Relaxed point defects in In4GeSe4 (Pa-3)

Each is one defect in a periodic cell, named by the atoms that it adds and removes. Nearby atoms may have rearranged, and its site needn't be the most stable one. Unless it was free, the lattice is the bulk crystal's, which may come from another functional.

One interstitial Ag atom (AgGe8In32Se32, charge -1), loosely relaxed in r2SCAN:
73
Lattice="12.6857 0 0 0 12.6857 0 0 0 12.6857" pbc="T T T"
In 11.903 2.768 0.46
In 7.086 9.157 0.491
In 9.165 5.87 0.721
In 9.887 12.177 0.711
Se 9.381 2.129 0.876
Se 11.719 5.352 0.931
Se 9.624 8.515 0.93
Se 7.308 11.729 0.934
Ge 1.236 1.173 1.081
Ge 5.051 7.633 1.269
Ag 3.33 2.501 1.472
Se 5.722 3.092 2.034
Se 0.976 9.391 2.088
In 0.548 11.917 2.74
In 5.793 5.589 2.768
In 3.557 9.181 2.801
Se 2.069 5.339 3.14
Se 4.185 11.783 3.101
Se 8.445 5.524 3.229
Se 10.586 11.774 3.225
In 8.953 2.899 3.439
In 12.154 5.711 3.487
In 9.882 9.205 3.517
In 6.826 11.962 3.505
In 1.585 2.556 3.676
Se 7.297 9.453 4.19
Se 11.502 3.24 4.259
Ge 7.628 1.28 5.036
Ge 11.398 7.69 5.045
Se 5.384 5.348 5.345
Se 0.97 11.729 5.33
Se 3.303 8.483 5.385
In 2.825 5.848 5.578
In 3.541 12.168 5.657
In 0.776 9.168 5.806
Se 3.185 2.089 5.872
In 5.67 2.806 5.919
In 7.142 9.892 6.834
In 11.953 3.59 6.901
In 9.195 0.542 7.037
In 9.883 6.892 7.061
Se 11.757 1.002 7.24
Se 9.434 4.255 7.289
Se 7.311 7.317 7.25
Se 9.65 10.585 7.271
Ge 1.343 5.071 7.631
Ge 5.119 11.389 7.621
Se 1.023 9.606 8.451
Se 5.555 3.306 8.584
In 2.916 3.487 9.052
In 0.56 7.096 9.139
In 3.628 9.804 9.101
In 5.883 0.73 9.162
Se 2.154 0.915 9.161
Se 4.258 7.221 9.387
Se 8.529 0.951 9.575
Se 10.605 7.317 9.562
In 12.228 0.751 9.817
In 6.902 7.078 9.82
In 9.203 3.549 9.854
In 9.914 9.905 9.869
Se 11.789 3.269 10.509
Se 7.318 9.591 10.535
Ge 7.695 5.085 11.354
Ge 11.468 11.421 11.382
In 2.685 0.366 11.684
Se 5.305 0.915 11.697
Se 3.184 4.184 11.693
Se 0.978 7.271 11.71
Se 3.357 10.445 11.679
In 3.55 6.84 11.918
In 5.741 3.482 12.073
In 0.812 9.858 12.128

One interstitial Ag atom (AgGe16In64Se64, charge +1), relaxed in r2SCAN:
145
Lattice="12.6857 12.6857 0 12.6857 0 -12.6857 0 12.6857 -12.6857" pbc="T T T"
Ge 13.947 13.935 -24.096
In 13.199 11.902 -22.56
In 18.501 18.272 -22.577
In 15.485 15.386 -22.521
Se 10.561 11.726 -22.098
Se 21.134 18.071 -22.114
In 22.571 21.826 -21.821
Se 19.981 22.087 -21.152
Se 11.688 15.709 -21.13
Ge 24.096 20.299 -20.3
Se 13.651 11.725 -19.991
Se 18.08 18.065 -20.004
Se 15.959 21.163 -20.003
Se 15.768 14.785 -19.947
In 16.227 12.143 -19.783
In 15.547 18.549 -19.662
In 13.437 9.154 -19.564
In 18.282 15.491 -19.54
In 11.919 16.194 -18.493
In 19.78 22.557 -18.511
In 9.143 13.197 -18.268
In 22.555 19.551 -18.276
Se 9.606 10.555 -18.073
Se 11.717 13.63 -18.059
Se 22.093 16.91 -18.066
Se 19.987 19.988 -18.063
Ge 17.771 11.426 -17.757
Ge 17.753 24.092 -17.753
Ge 13.938 17.739 -17.723
Se 13.636 9.609 -16.917
Se 18.073 15.971 -16.905
In 13.189 7.087 -16.289
In 16.221 9.925 -16.255
In 5.825 13.433 -16.223
In 18.511 13.456 -16.219
In 15.488 16.222 -16.216
In 13.199 19.784 -16.204
In 16.229 22.57 -16.23
Se 14.806 13.639 -15.957
Se 16.898 19.984 -15.958
Se 10.574 7.297 -15.76
Se 8.462 13.648 -15.754
Se 21.152 13.65 -15.757
Se 10.563 19.99 -15.736
In 9.889 9.885 -15.489
In 12.165 13.446 -15.49
In 9.156 16.227 -15.485
In 21.838 16.229 -15.483
In 19.536 19.789 -15.499
Se 11.737 3.278 -14.776
Se 7.306 9.607 -14.806
Se 19.99 9.607 -14.804
Se 11.738 15.96 -14.808
Ge 11.391 11.426 -13.961
Ge 20.275 17.741 -13.99
Ge 7.648 17.761 -13.96
Se 13.715 7.376 -13.728
Se 15.96 10.572 -13.654
In 16.349 6.994 -13.552
Se 3.266 10.567 -13.644
Se 5.375 13.634 -13.648
Se 18.069 13.65 -13.646
Se 15.745 16.904 -13.635
Se 13.647 19.991 -13.641
In 2.804 13.205 -13.448
In 15.498 13.223 -13.441
In 16.216 19.546 -13.442
In 13.441 9.946 -13.185
In 5.682 16.181 -13.177
In 18.256 16.218 -13.202
In 13.439 22.561 -13.206
In 7.091 9.161 -12.163
In 19.818 9.154 -12.161
In 11.925 15.492 -12.163
In 11.878 2.747 -12.149
Ag 14.271 5.319 -12.057
In 9.046 5.855 -11.942
In 22.556 12.144 -11.929
In 9.868 12.17 -11.922
In 9.171 18.517 -11.93
Se 9.606 8.459 -11.717
Se 7.299 11.728 -11.717
Se 19.985 11.72 -11.724
Se 9.408 14.81 -11.734
Se 22.06 14.784 -11.727
Se 11.733 18.062 -11.722
Se 9.639 21.155 -11.724
Se 11.634 5.328 -11.622
Ge 5.066 7.62 -11.415
Ge 17.778 7.638 -11.415
Ge 13.956 13.955 -11.409
Se 13.64 9.406 -10.571
Se 5.363 15.756 -10.555
Se 18.066 15.76 -10.561
Se 13.637 22.083 -10.567
In 5.798 5.59 -9.871
In 3.539 9.143 -9.892
In 16.23 9.16 -9.909
In 13.203 11.928 -9.869
In 15.478 15.484 -9.889
Se 4.218 11.731 -9.616
Se 16.9 11.733 -9.615
Se 14.8 18.071 -9.632
Se 14.735 5.286 -9.481
Se 8.454 5.378 -9.419
Se 10.563 11.724 -9.413
In 19.544 11.914 -9.151
In 12.162 18.273 -9.153
In 9.104 2.778 -9.142
In 9.87 9.146 -9.132
In 6.859 11.93 -9.147
In 9.132 15.485 -9.148
In 12.066 5.552 -9.03
Se 7.287 9.415 -8.462
Se 11.717 15.756 -8.476
Ge 7.6 1.255 -7.612
Ge 11.392 7.646 -7.58
Ge 7.619 13.958 -7.618
Se 5.376 5.378 -7.301
Se 3.267 8.464 -7.306
Se 13.645 11.724 -7.301
Se 15.75 14.801 -7.301
In 2.809 5.825 -7.129
In 16.218 12.161 -7.096
In 5.579 2.802 -6.878
In 13.445 9.157 -6.861
In 7.105 9.878 -5.818
In 11.908 16.214 -5.845
In 9.878 6.871 -5.56
In 9.149 13.207 -5.585
Se 9.417 4.228 -5.381
Se 7.313 7.303 -5.392
Se 9.615 10.568 -5.383
Se 11.719 13.652 -5.38
Ge 1.257 5.06 -5.122
Se 5.381 3.259 -4.236
Se 13.643 9.603 -4.224
In 2.78 3.484 -3.673
Se 4.263 7.344 -3.368
Se 14.794 13.617 -3.278
In 6.898 7.098 -2.827
In 9.889 9.894 -2.799
In 12.149 13.447 -2.809
Ge 11.412 11.414 -1.274
Se 3.213 4.276 -1.109
